Relaxed structures: I41/amd Sn(100) on P-6m2 MoC(10-10)

4 cells of Sn(100) on 9 of MoC(10-10), with [001] along [1-21-6]; the film is strained by +1.1% and −1.8% in the plane and +0.5% along its normal. The learned potential PET-MAD placed the film on the substrate, for up to three pairs of terminations. DFT then relaxed up to 6 Å on each side of the interface, with the rest of the substrate held and the rest of the film rigid, and the same atoms of each slab alone.

The strained slab of I41/amd Sn(100) alone (Sn32), relaxed in r2SCAN+rVV10:
32
Lattice="-5.6394 2.9088 0 -2.8197 -11.6351 0 0 0 22.4" pbc="T T F"
Sn -1.121 0.423 6.617
Sn -3.941 1.878 6.616
Sn -3.887 -4.7 6.677
Sn -6.706 -3.245 6.678
Sn -2.206 -8.857 7.09
Sn -5.025 -7.402 7.09
Sn -2.179 -2.306 7.065
Sn -4.998 -0.851 7.065
Sn -1.651 -5.878 9.605
Sn -4.471 -4.423 9.604
Sn -1.61 0.625 9.577
Sn -4.43 2.079 9.576
Sn -3.678 -8.105 9.786
Sn -6.498 -6.65 9.786
Sn -0.93 -2.964 9.771
Sn -3.75 -1.51 9.771
Sn -4.584 -7.649 12.648
Sn -7.404 -6.195 12.648
Sn -1.765 -2.559 12.648
Sn -4.584 -1.105 12.648
Sn -3.857 -4.732 12.65
Sn -6.677 -3.278 12.65
Sn -1.038 0.358 12.65
Sn -3.857 1.813 12.65
Sn -3.901 -7.978 15.544
Sn -6.72 -6.524 15.544
Sn -1.081 -2.888 15.544
Sn -3.901 -1.434 15.544
Sn -1.725 -5.861 15.55
Sn -4.545 -4.407 15.55
Sn -1.725 0.683 15.55
Sn -4.545 2.138 15.55
